Relaxed surfaces of NaMo3N2O2 (P21/m)

Miller indices refer to the conventional cell with roughly a = 5.1 Å, b = 2.9 Å, c = 11.6 Å, beta = 98.8°. A slab's termination, or an adsorbate's site, needn't be the most stable one. Unless it was free, the lattice is the bulk crystal's, which may come from another functional.

A (20-1) slab (30 Mo, 20 N, 10 Na and 20 O atoms), relaxed in PBEsol with the first 28 atoms held:
80
Lattice="2.845 0 0 0 22.7407 0 0 0 27.3928" pbc="T T F"
Mo 2.134 2.444 11.542
O 0.711 18.232 11.732
O 2.134 7.066 11.752
N 0.711 0.953 12.133
N 2.134 12.516 12.16
Na 0.711 5.367 12.41
Na 2.134 16.622 12.482
N 0.711 9.473 12.733
N 2.134 21.036 12.76
O 0.711 14.923 13.14
O 2.134 3.758 13.161
Mo 0.711 19.545 13.351
Mo 2.134 8.115 13.643
Mo 2.134 10.892 13.582
Mo 0.711 2.316 13.75
Mo 0.711 22.279 13.811
Mo 2.134 13.627 14.042
O 0.711 6.673 14.232
O 2.134 18.249 14.252
N 0.711 12.136 14.633
N 2.134 0.958 14.66
Na 0.711 16.55 14.91
Na 2.134 5.064 14.983
N 0.711 20.656 15.233
N 2.134 9.478 15.26
O 0.711 3.365 15.64
O 2.134 14.94 15.661
Mo 0.711 7.987 15.851
Na 0.711 5.387 7.208
N 0.711 9.891 8.001
N 2.134 21.269 8.018
O 0.711 15.031 8.145
O 2.134 3.876 8.167
Mo 2.134 8.505 8.692
Mo 0.711 19.959 8.743
Mo 2.134 11.149 8.822
Mo 0.711 22.605 8.875
Mo 0.711 2.717 9.091
O 0.711 7.012 9.122
Mo 2.134 14.037 9.087
O 2.134 18.511 9.175
N 0.711 12.576 9.515
Na 0.711 16.827 9.488
N 2.134 1.254 9.579
Na 2.134 5.463 9.907
N 2.134 9.75 10.334
N 0.711 21.142 10.344
O 2.134 15.308 10.666
O 0.711 3.875 10.786
Mo 0.711 8.301 10.871
Mo 2.134 19.611 11.022
Mo 2.134 22.455 11.142
Mo 0.711 11.093 11.222
Mo 0.711 13.869 11.283
Mo 2.134 19.303 16.11
Mo 2.134 22.079 16.17
Mo 0.711 10.717 16.25
Mo 0.711 13.561 16.371
Mo 2.134 2.13 16.522
O 2.134 6.556 16.606
O 0.711 17.864 16.727
N 2.134 12.03 17.049
N 0.711 0.682 17.058
Na 0.711 4.968 17.486
N 0.711 9.177 17.814
Na 2.134 16.344 17.904
N 2.134 20.596 17.878
O 0.711 14.661 18.218
O 2.134 3.419 18.271
Mo 2.134 7.714 18.301
Mo 0.711 19.134 18.306
Mo 2.134 10.567 18.517
Mo 2.134 13.213 18.65
Mo 0.711 22.023 18.57
Mo 0.711 1.926 18.701
O 0.711 6.555 19.226
O 2.134 18.14 19.248
N 2.134 0.54 19.391
N 0.711 11.903 19.375
Na 2.134 5.044 20.185

A (20-1) slab (30 Mo, 20 N, 10 Na and 20 O atoms), relaxed in PBEsol with the first 28 atoms held:
80
Lattice="2.845 0 0 0 22.7407 0 0 0 27.0703" pbc="T T F"
Mo 0.711 11.097 11.311
Mo 2.134 2.444 11.542
O 0.711 18.232 11.732
O 2.134 7.066 11.752
N 0.711 0.953 12.133
N 2.134 12.516 12.16
Na 0.711 5.367 12.41
Na 2.134 16.622 12.482
N 0.711 9.473 12.733
N 2.134 21.036 12.76
O 0.711 14.923 13.14
O 2.134 3.758 13.161
Mo 0.711 19.545 13.351
Mo 2.134 8.115 13.643
Mo 2.134 10.892 13.582
Mo 0.711 2.316 13.75
Mo 0.711 22.279 13.811
Mo 2.134 13.627 14.042
O 0.711 6.673 14.232
O 2.134 18.249 14.252
N 0.711 12.136 14.633
N 2.134 0.958 14.66
Na 0.711 16.55 14.91
Na 2.134 5.064 14.983
N 0.711 20.656 15.233
N 2.134 9.478 15.26
O 0.711 3.365 15.64
O 2.134 14.94 15.661
Na 0.711 5.387 7.25
Na 2.134 16.766 7.226
N 0.711 9.932 8.024
N 2.134 21.243 8.008
O 2.134 3.867 8.217
O 0.711 15.285 8.18
Mo 2.134 8.551 8.707
Mo 0.711 19.897 8.692
Mo 2.134 11.201 8.855
Mo 0.711 22.543 8.864
Mo 0.711 2.702 9.135
O 0.711 7.041 9.122
Mo 2.134 14.092 9.09
O 2.134 18.428 9.167
N 2.134 1.221 9.511
N 0.711 12.634 9.51
Na 2.134 5.487 9.913
Na 0.711 16.871 9.883
N 0.711 21.116 10.338
N 2.134 9.766 10.362
O 2.134 15.328 10.711
O 0.711 3.889 10.784
Mo 0.711 8.308 10.877
Mo 2.134 19.613 11.008
Mo 2.134 22.446 11.128
Mo 0.711 13.88 11.28
Mo 0.711 7.883 15.945
Mo 2.134 19.296 16.105
Mo 2.134 22.063 16.16
Mo 0.711 10.701 16.258
Mo 0.711 13.57 16.363
Mo 2.134 2.115 16.503
O 2.134 6.483 16.699
O 0.711 17.863 16.719
N 0.711 0.654 17.036
N 2.134 12.05 17.043
N 0.711 9.23 17.947
Na 2.134 16.365 17.883
N 2.134 20.573 17.857
Na 0.711 4.982 17.959
O 0.711 14.705 18.188
O 2.134 3.319 18.308
Mo 2.134 7.77 18.274
Mo 0.711 19.118 18.314
Mo 2.134 10.656 18.523
Mo 2.134 13.273 18.64
Mo 0.711 21.977 18.559
Mo 0.711 1.867 18.655
O 0.711 6.795 19.23
O 2.134 18.131 19.26
N 2.134 0.506 19.378
N 0.711 11.965 19.378

A (101) slab (18 Mo, 12 N, 6 Na and 12 O atoms), relaxed in PBEsol with the first 20 atoms held:
48
Lattice="2.845 0 0 0 13.1545 0 0 0 27.4064" pbc="T T F"
O 0.711 6.809 11.151
Mo 2.134 1.801 11.352
Mo 0.711 8.811 11.732
O 2.134 3.803 11.934
Mo 2.134 12.447 12.533
N 0.711 10.797 12.645
N 0.711 0.913 12.688
Na 2.134 5.915 12.685
Mo 0.711 2.954 13.239
O 2.134 8.26 13.212
O 0.711 4.894 14.194
Mo 2.134 10.2 14.167
Na 0.711 7.24 14.721
N 2.134 12.241 14.718
N 2.134 2.358 14.762
Mo 0.711 0.708 14.873
O 0.711 9.351 15.473
Mo 2.134 4.343 15.674
Mo 0.711 11.353 16.054
O 2.134 6.345 16.256
O 2.134 1.078 7.743
Mo 0.711 6.72 7.752
Na 2.134 3.221 8.068
N 0.711 8.572 8.217
N 0.711 11.63 8.351
Mo 2.134 10.088 8.459
O 2.134 5.61 8.786
Mo 0.711 0.305 8.869
Mo 2.134 7.585 9.789
O 0.711 2.353 9.876
Na 0.711 4.635 10.348
N 2.134 9.678 10.436
N 2.134 12.985 10.442
Mo 0.711 11.284 10.504
Mo 2.134 1.87 16.903
N 0.711 0.17 16.965
N 0.711 3.477 16.97
Na 2.134 8.519 17.059
O 2.134 10.801 17.53
Mo 0.711 5.569 17.617
Mo 2.134 12.85 18.538
O 0.711 7.545 18.62
Mo 0.711 3.066 18.948
N 2.134 1.524 19.056
N 2.134 4.583 19.189
Na 0.711 9.933 19.339
Mo 2.134 6.435 19.655
O 0.711 12.077 19.663

A (001) slab (6 Mo, 4 N, 2 Na and 4 O atoms), relaxed in PBEsol with the first 6 atoms held:
16
Lattice="2.845 0 0 0 5.0143 0 0 0 26.1955" pbc="T T F"
N 2.134 0.412 11.493
N 0.711 2.907 11.687
Mo 0.711 1.113 12.936
Mo 2.134 3.916 12.973
O 2.134 2.109 14.161
O 0.711 4.611 14.367
Mo 0.711 0.987 7.676
N 2.134 2.106 8.682
N 0.711 4.593 8.881
Mo 2.134 3.627 10.1
Mo 0.711 1.356 10.229
Na 0.711 2.902 15.759
Na 2.134 0.398 15.969
O 0.711 1.26 17.469
O 2.134 3.764 17.478
Mo 2.134 2.312 18.4

A (10-1) slab (18 Mo, 12 N, 6 Na and 12 O atoms), relaxed in PBEsol:
48
Lattice="2.845 0 0 0 11.8255 0 0 0 29.1928" pbc="T T F"
N 2.134 10.213 7.656
O 2.134 7.197 8.127
Mo 0.711 8.73 8.085
Na 0.711 5.354 8.181
Mo 0.711 11.314 8.723
O 2.134 3.669 8.917
Mo 0.711 2.31 9.548
N 2.134 0.785 9.637
N 0.711 9.604 9.909
Mo 2.134 8.056 10.129
O 0.711 6.642 10.707
Na 2.134 4.906 10.889
Mo 2.134 10.748 11.035
O 0.711 3.179 11.39
Mo 2.134 1.642 11.642
N 0.711 0.11 12.22
N 2.134 8.868 12.175
Mo 0.711 7.329 12.77
O 2.134 5.802 13.031
Mo 0.711 10.054 13.328
Na 0.711 4.082 13.414
O 2.134 2.278 13.704
Mo 0.711 0.824 14.294
N 0.711 8.303 14.63
N 2.134 11.075 14.563
Mo 2.134 6.729 14.899
O 0.711 5.275 15.488
Na 2.134 3.47 15.779
Mo 2.134 9.324 15.864
O 0.711 1.75 16.161
Mo 2.134 0.224 16.423
N 2.134 7.443 16.972
N 0.711 10.51 17.018
Mo 0.711 5.911 17.55
O 2.134 4.373 17.803
Mo 0.711 8.63 18.158
Na 0.711 2.646 18.304
O 2.134 0.911 18.486
Mo 0.711 11.322 19.064
N 2.134 9.774 19.284
Mo 2.134 5.243 19.644
N 0.711 6.767 19.556
O 0.711 3.883 20.276
Mo 2.134 8.064 20.47
Na 2.134 2.199 21.012
O 0.711 0.355 21.066
Mo 2.134 10.648 21.108
N 0.711 9.165 21.537
